Relaxed structures: R-3m Ba3V2O8(01-12) on I-42d CuGaS2(101)

2 cells of Ba3V2O8(01-12) on 3 of CuGaS2(101), with [2-201] along [1-3-1]; the film is strained by +2.0% and +1.6% in the plane and −1.1% along its normal. The learned potential PET-MAD placed the film on the substrate, for up to three pairs of terminations. DFT then relaxed up to 6 Å on each side of the interface, with the rest of the substrate held and the rest of the film rigid, and the same atoms of each slab alone.

The interface (24 Ba, 30 Cu, 30 Ga, 64 O, 60 S and 16 V atoms), relaxed in r2SCAN+rVV10:
224
Lattice="7.9583 5.8653 0 -7.9583 5.8653 0 0 0 56" pbc="T T F"
S -1.647 1.563 7.121
S -4.299 7.428 7.121
S 1.006 7.428 7.121
Cu -0.073 0.267 7.675
Cu -2.726 6.132 7.675
Cu 2.58 6.132 7.675
Cu -0.305 2.854 8.327
Cu -2.958 8.719 8.327
Cu 2.348 8.719 8.327
S -6.537 4.95 8.627
S -1.231 4.95 8.627
S 4.074 4.95 8.627
Ga -5.22 6.821 9.078
Ga 0.085 6.821 9.078
Ga 5.391 6.821 9.078
S 1.361 2.685 9.784
S -1.292 8.55 9.784
S 4.013 8.55 9.784
Ga -2.66 4.486 10.373
Ga 2.645 4.486 10.373
Ga -0.008 10.351 10.373
S -3.987 6.245 10.957
S 1.318 6.245 10.957
S 6.624 6.245 10.957
Cu 0.001 2.138 11.535
Cu -2.652 8.004 11.535
Cu 2.654 8.004 11.535
S -1.324 3.899 12.134
S 3.982 3.899 12.134
S 1.329 9.764 12.134
Cu -5.306 5.665 12.725
Cu 0 5.665 12.725
Cu 5.306 5.665 12.725
S 1.326 1.565 13.315
S -1.326 7.43 13.315
S 3.979 7.43 13.315
Ga -2.653 3.332 13.908
Ga 2.653 3.332 13.908
Ga 0 9.197 13.908
S -3.982 5.098 14.5
S 1.324 5.098 14.5
S 6.629 5.098 14.5
Ga 0 0.999 15.091
Ga -2.653 6.865 15.091
Ga 2.653 6.865 15.091
S -1.326 2.767 15.685
S -3.979 8.632 15.685
S 1.326 8.632 15.685
Cu -5.306 4.532 16.274
Cu 0 4.532 16.274
Cu 5.306 4.532 16.274
S -6.629 6.298 16.866
S -1.324 6.298 16.866
S 3.982 6.298 16.866
Cu -2.653 2.199 17.457
Cu 2.653 2.199 17.457
Cu 0 8.065 17.457
S -3.979 3.964 18.047
S 1.326 3.964 18.047
S -1.326 9.83 18.047
Ga -2.653 5.732 18.64
Ga 2.653 5.732 18.64
Ga 0 11.597 18.64
S -1.329 1.633 19.232
S -3.982 7.498 19.232
S 1.324 7.498 19.232
Ga 0 3.399 19.823
Ga -2.653 9.264 19.823
Ga 2.653 9.264 19.823
S -6.632 5.166 20.417
S -1.326 5.166 20.417
S 3.979 5.166 20.417
Cu -5.306 6.931 21.006
Cu 0 6.932 21.006
Cu 5.306 6.931 21.006
S 1.329 2.832 21.598
S -1.324 8.698 21.598
S 3.982 8.698 21.598
Cu -2.653 4.599 22.189
Cu 2.653 4.599 22.189
Cu 0 10.464 22.189
S -3.979 6.364 22.779
S 1.326 6.364 22.779
S 6.632 6.364 22.779
Ga 0 2.266 23.372
Ga -2.653 8.131 23.372
Ga 2.653 8.131 23.372
S -1.329 4.032 23.964
S 3.977 4.032 23.964
S 1.324 9.898 23.964
Ga 5.294 5.82 24.531
Ga -5.3 5.795 24.554
Ga 0.006 5.79 24.553
S 1.346 1.709 25.156
S -1.338 7.538 25.152
S 3.973 7.572 25.158
Cu -0.01 9.302 25.73
Cu -2.624 3.45 25.758
Cu 2.689 3.464 25.796
S 6.724 5.302 26.216
S -3.998 5.197 26.334
S 1.314 5.217 26.337
Cu -2.6 6.889 26.947
Cu 2.63 6.988 26.922
Cu 0.076 1.194 27.01
S 1.234 8.672 27.523
S -3.809 8.762 27.465
S -1.297 2.953 27.561
Ga -5.409 4.625 28.037
Ga 5.438 4.761 27.985
Ga 0.004 4.768 28.172
S 4.008 6.373 28.645
Ga 2.373 2.548 28.757
S -1.379 6.433 28.829
S -6.59 6.454 28.832
Ga -2.738 2.346 29.22
Ga -0.104 8.277 29.399
S -1.017 10.322 29.609
S -4.4 3.739 29.82
S 1.42 4.206 29.867
O -1.955 1.972 30.861
O 0.229 7.997 31.239
O -2.56 8.204 31.427
Ba 4.745 5.282 31.568
Ba -2.946 5.561 31.646
O 0.593 1.995 32.142
V -1.024 2.244 32.341
V -1.162 8.272 32.318
O -1.274 3.803 33.066
O -4.588 3.947 33.197
O 3.323 6.87 33.161
O -1.174 9.722 33.23
O 3.282 3.913 33.254
Ba 1.047 5.357 33.334
Ba -6.888 5.453 33.341
O -4.573 6.829 33.298
O -1.221 6.937 33.413
O 6.475 6.88 33.451
V 3.154 8.339 34.044
V 3.169 2.443 34.143
O 1.608 8.341 34.77
O 1.698 2.408 35.008
Ba -3.054 5.323 35.142
Ba 4.899 5.375 35.122
O -3.524 8.381 35.295
O 4.353 8.351 35.283
O -0.251 5.231 35.672
O -0.254 11.142 35.681
Ba -0.801 8.305 35.826
Ba -0.816 2.402 35.857
O 2.479 5.438 36.145
O -5.468 5.402 36.158
V -6.997 5.339 36.889
V 0.962 5.339 36.889
O -2.612 6.746 37.528
O 5.346 6.746 37.528
O -2.417 3.966 37.584
O -2.417 9.832 37.584
Ba 3.116 2.424 37.716
Ba 3.117 8.289 37.716
O 0.697 0.872 37.851
O 0.887 3.96 37.922
O 0.697 6.737 37.851
O 0.887 9.825 37.922
V -2.681 5.361 38.553
V 5.277 5.361 38.553
O -4.198 5.252 39.317
O 3.76 5.252 39.317
Ba -0.896 2.406 39.564
Ba -0.895 8.271 39.564
O -1.468 5.501 39.754
O 6.49 5.501 39.754
O 1.896 2.268 40.145
O 1.896 8.133 40.145
Ba -6.636 5.359 40.341
Ba 1.323 5.359 40.341
O -3.329 2.5 40.598
O -3.329 8.365 40.598
V 3.106 2.406 41.351
V 3.106 8.272 41.351
O -0.273 1.034 42.047
O -0.467 3.813 41.99
O -0.273 6.899 42.047
O -0.467 9.678 41.99
Ba -2.697 5.356 42.178
Ba 5.261 5.356 42.178
O -5.117 3.805 42.313
O 2.842 3.805 42.313
O -4.927 6.892 42.384
O 3.031 6.892 42.384
V -0.537 2.428 43.015
V -0.537 8.293 43.015
O -2.052 2.331 43.77
O -2.052 8.196 43.77
Ba -6.72 5.335 44.079
Ba 1.238 5.335 44.079
O 0.687 2.53 44.214
O 0.687 8.395 44.214
O -3.94 5.207 44.635
O 4.018 5.207 44.635
Ba -4.481 8.271 44.749
Ba 3.477 8.271 44.749
O -1.223 5.384 45.109
O 6.736 5.384 45.109
V -2.749 5.301 45.871
V 5.209 5.301 45.871
O -6.105 6.744 46.393
O 1.853 6.744 46.393
Ba -0.622 2.235 46.523
Ba -0.622 8.1 46.523
O -3.014 6.779 46.71
O 4.944 6.779 46.71
O -2.906 3.835 46.768
O 5.052 3.835 46.768
O 1.595 3.905 46.943
O 1.595 9.771 46.943
V -6.483 5.534 47.609
V 1.475 5.534 47.609
O -0.072 0.097 48.077
O -0.072 5.962 48.077
Ba -4.61 8.255 48.251
Ba 3.348 8.255 48.251
O -5.371 5.778 48.857
O 2.588 5.778 48.857

The strained slab of R-3m Ba3V2O8(01-12) alone (24 Ba, 64 O and 16 V atoms), relaxed in r2SCAN+rVV10:
104
Lattice="7.9583 5.8653 0 -7.9583 5.8653 0 0 0 32" pbc="T T F"
O -2.146 1.981 7.1
O -2.146 7.846 7.1
Ba -2.916 5.372 7.691
Ba 5.042 5.372 7.691
O 0.513 1.826 7.885
O 0.513 7.691 7.885
V -1.04 2.229 8.353
V -1.04 8.094 8.353
O -1.171 3.853 9.032
O -1.171 9.718 9.032
O -4.611 3.932 9.179
O 3.347 3.932 9.179
O -4.51 6.85 9.245
O 3.449 6.85 9.245
Ba -6.895 5.521 9.436
Ba 1.063 5.521 9.436
O -1.412 6.876 9.56
O 6.547 6.876 9.56
V 3.194 2.468 10.082
V 3.194 8.333 10.082
O 1.673 2.392 10.86
O 1.673 8.258 10.86
Ba -3.05 5.368 11.195
Ba 4.908 5.368 11.195
O -3.567 8.422 11.312
O 4.392 8.422 11.312
O -0.254 5.239 11.741
O -0.254 11.105 11.741
Ba -0.803 2.436 11.864
Ba -0.803 8.302 11.864
O -5.474 5.427 12.183
O 2.484 5.427 12.183
V -6.989 5.343 12.939
V 0.969 5.343 12.939
O -2.409 3.97 13.634
O -2.604 6.75 13.577
O 5.354 6.75 13.577
O -2.409 9.835 13.634
Ba 3.124 2.428 13.766
Ba 3.124 8.293 13.766
O 0.705 0.876 13.901
O 0.705 6.741 13.901
O 0.894 3.963 13.972
O 0.894 9.829 13.972
V -2.674 5.364 14.603
V 5.284 5.364 14.603
O -4.191 5.255 15.367
O 3.768 5.255 15.367
Ba -0.888 2.41 15.614
Ba -0.888 8.275 15.614
O -1.461 5.505 15.804
O 6.497 5.505 15.804
O 1.904 2.272 16.195
O 1.904 8.137 16.195
Ba -6.628 5.362 16.391
Ba 1.33 5.362 16.391
O -3.321 2.503 16.648
O -3.321 8.369 16.648
V 3.114 2.41 17.401
V 3.114 8.275 17.401
O -0.46 3.817 18.04
O -0.46 9.682 18.04
O -0.265 1.038 18.096
O -0.265 6.903 18.096
Ba -2.69 5.36 18.228
Ba 5.268 5.36 18.228
O -5.109 3.809 18.363
O 2.849 3.809 18.363
O -4.92 6.896 18.434
O 3.038 6.896 18.434
V -0.53 2.432 19.065
V -0.53 8.297 19.065
O -2.044 2.335 19.82
O -2.044 8.2 19.82
Ba -6.713 5.338 20.129
Ba 1.246 5.338 20.129
O 0.694 2.534 20.263
O 0.694 8.399 20.263
O -3.933 5.211 20.685
O 4.026 5.211 20.685
Ba -4.474 8.275 20.799
Ba 3.485 8.275 20.799
O -1.215 5.388 21.158
O 6.743 5.388 21.158
V -2.741 5.304 21.921
V 5.217 5.304 21.921
O -6.098 6.748 22.443
O 1.86 6.748 22.443
Ba -0.615 2.239 22.573
Ba -0.615 8.104 22.573
O -2.899 3.838 22.818
O 5.06 3.838 22.818
O -3.007 6.782 22.76
O 4.951 6.782 22.76
O 1.602 3.909 22.993
O 1.602 9.774 22.993
V -6.475 5.538 23.658
V 1.483 5.538 23.658
O -0.064 0.101 24.126
O -0.064 5.966 24.126
Ba -4.602 8.258 24.301
Ba 3.356 8.258 24.301
O -5.363 5.781 24.907
O 2.595 5.781 24.907

The interface (24 Ba, 30 Cu, 30 Ga, 64 O, 60 S and 16 V atoms), relaxed in r2SCAN+rVV10:
224
Lattice="7.9583 5.8653 0 -7.9583 5.8653 0 0 0 56" pbc="T T F"
S -6.631 5.031 7.088
S -1.326 5.031 7.088
S 3.98 5.031 7.088
S 1.266 2.735 8.075
S -1.387 8.601 8.075
S 3.919 8.601 8.075
Ga -5.686 6.636 8.213
Ga -0.381 6.636 8.213
Ga 4.925 6.636 8.213
Ga -2.661 4.394 8.768
Ga 2.645 4.394 8.768
Ga -0.008 10.259 8.768
S -3.904 6.236 9.496
S 1.401 6.236 9.496
S 6.707 6.236 9.496
Cu 0.099 2.175 9.956
Cu -2.554 8.04 9.956
Cu 2.752 8.04 9.956
S -1.339 3.873 10.598
S 3.967 3.873 10.598
S 1.314 9.738 10.598
Cu -5.339 5.646 11.179
Cu -0.033 5.646 11.179
Cu 5.272 5.646 11.179
S 1.327 1.569 11.791
S -1.326 7.435 11.791
S 3.98 7.435 11.791
Ga -2.653 3.332 12.38
Ga 2.653 3.332 12.38
Ga 0 9.197 12.38
S -3.982 5.098 12.971
S 1.324 5.098 12.971
S 6.629 5.098 12.971
Ga 0 0.999 13.563
Ga -2.653 6.865 13.563
Ga 2.653 6.865 13.563
S -1.326 2.767 14.156
S -3.979 8.632 14.156
S 1.326 8.632 14.156
Cu -5.306 4.532 14.746
Cu 0 4.532 14.746
Cu 5.306 4.532 14.746
S -6.629 6.298 15.337
S -1.324 6.298 15.337
S 3.982 6.298 15.337
Cu -2.653 2.199 15.929
Cu 2.653 2.199 15.929
Cu 0 8.065 15.929
S -3.979 3.964 16.518
S 1.326 3.964 16.518
S -1.326 9.83 16.518
Ga -2.653 5.732 17.112
Ga 2.653 5.732 17.112
Ga 0 11.597 17.112
S -1.329 1.633 17.703
S -3.982 7.498 17.703
S 1.324 7.498 17.703
Ga 0 3.399 18.295
Ga -2.653 9.264 18.295
Ga 2.653 9.264 18.295
S -6.632 5.166 18.888
S -1.326 5.166 18.888
S 3.979 5.166 18.888
Cu -5.306 6.931 19.478
Cu 0 6.932 19.478
Cu 5.306 6.931 19.478
S 1.329 2.832 20.069
S -1.324 8.698 20.069
S 3.982 8.698 20.069
Cu -2.653 4.599 20.661
Cu 2.653 4.599 20.661
Cu 0 10.464 20.661
S -3.979 6.364 21.25
S 1.326 6.364 21.25
S 6.632 6.364 21.25
Ga 0 2.266 21.844
Ga -2.653 8.131 21.844
Ga 2.653 8.131 21.844
S -1.329 4.032 22.435
S 3.977 4.032 22.435
S 1.324 9.898 22.435
Ga -5.306 5.798 23.027
Ga 0 5.798 23.027
Ga 5.306 5.799 23.027
S 1.326 1.701 23.62
S -1.326 7.566 23.62
S 3.979 7.566 23.62
Cu -2.653 3.466 24.209
Cu 2.653 3.466 24.209
Cu 0 9.331 24.209
S -3.968 5.22 24.79
S 6.633 5.225 24.797
S 1.358 5.251 24.795
Cu -0.028 1.14 25.369
Cu -2.637 6.974 25.419
Cu 2.715 6.994 25.467
S -1.319 2.928 25.949
S -3.953 8.768 25.936
S 1.291 8.712 26.001
Ga -5.303 4.584 26.538
Ga 0.041 4.644 26.564
Ga 5.328 4.642 26.588
S -6.593 6.397 27.051
S -1.273 6.419 27.165
S 4.107 6.476 27.232
Ga 2.661 2.318 27.693
Ga -2.488 2.399 27.844
Ga 0.095 8.143 27.895
S 1.394 4.117 28.321
Cu -3.081 5.997 28.306
S -4.081 4.004 28.389
S -1.307 9.932 28.399
Cu 7.729 6.004 28.513
Cu 2.418 6.096 28.583
S -1.083 1.904 29.53
S -4.255 7.471 29.518
Cu -3.014 9.339 29.608
S 1.116 7.453 29.785
Cu 2.29 9.336 29.918
Cu 0.559 3.187 30.271
O 4.207 4.456 31.069
O -3.128 3.978 31.372
Ba -2.143 6.462 31.492
O -5.872 4.424 31.61
Ba 5.085 6.848 31.742
O 1.59 3.525 31.812
V 3.195 3.88 32.343
V -4.417 4.051 32.446
O -1.1 8.293 33.121
O 6.826 5.36 33.16
Ba -6.638 6.777 33.205
O -4.223 8.35 33.165
O -1.028 2.343 33.292
O -0.905 5.298 33.339
O 3.486 8.403 33.314
O 3.241 5.196 33.465
O -4.174 5.354 33.539
Ba 1.202 6.983 33.517
V -0.897 9.757 34.011
V -0.829 3.789 34.19
O 0.678 9.715 34.684
O 0.619 3.723 35.077
Ba -2.624 6.88 35.123
Ba 5.372 6.815 35.212
O -2.109 3.781 35.331
O -2.059 9.724 35.278
O -5.442 6.926 35.682
O 2.578 6.947 35.758
Ba -4.842 3.927 35.897
Ba 3.091 3.893 35.888
O -0.161 6.799 36.12
O -0.22 0.844 36.256
V 1.331 0.981 36.927
V 1.331 6.846 36.927
O -3.054 5.439 37.566
O 4.905 5.439 37.566
O -3.248 8.219 37.623
O 4.71 8.219 37.623
Ba -0.823 3.896 37.755
Ba -0.824 9.762 37.755
O -6.363 5.448 37.889
O 1.596 5.448 37.889
O 1.406 2.361 37.96
O 1.406 8.226 37.96
V -2.984 6.825 38.592
V 4.974 6.825 38.592
O -1.467 6.934 39.356
O 6.491 6.934 39.356
Ba -4.77 3.914 39.602
Ba 3.188 3.914 39.602
O -4.197 6.684 39.793
O 3.761 6.684 39.793
O 0.397 4.052 40.183
O 0.397 9.918 40.183
Ba 0.97 0.961 40.38
Ba 0.97 6.827 40.38
O -2.337 3.82 40.637
O -2.337 9.686 40.637
V -0.813 3.914 41.389
V -0.813 9.779 41.389
O 2.76 2.507 42.028
O 2.76 8.372 42.028
O -5.393 5.286 42.085
O 2.566 5.286 42.085
Ba -2.968 6.829 42.217
Ba 4.99 6.829 42.217
O -0.549 2.515 42.352
O -0.738 5.293 42.422
O -0.549 8.38 42.352
O -0.738 11.159 42.422
V -5.128 3.892 43.054
V 2.83 3.892 43.054
O -3.614 3.989 43.809
O 4.345 3.989 43.809
Ba 1.055 0.985 44.117
Ba 1.055 6.851 44.117
O 1.606 3.79 44.252
O 1.606 9.655 44.252
O -1.725 6.978 44.673
O 6.233 6.978 44.673
Ba -1.184 3.914 44.788
Ba -1.184 9.78 44.788
O -4.443 6.801 45.147
O 3.516 6.801 45.147
V -2.916 6.885 45.91
V 5.042 6.885 45.91
O 0.44 5.441 46.431
O 0.44 11.306 46.431
Ba -5.043 4.085 46.562
Ba 2.915 4.085 46.562
O -2.651 5.407 46.749
O 5.307 5.407 46.749
O -2.759 2.485 46.806
O -2.759 8.351 46.806
O 0.698 2.415 46.981
O 0.698 8.28 46.981
V 0.817 0.786 47.647
V 0.817 6.651 47.647
O -5.594 6.223 48.115
O 2.365 6.223 48.115
Ba -1.055 3.931 48.289
Ba -1.055 9.796 48.289
O -0.295 0.542 48.895
O -0.295 6.408 48.895
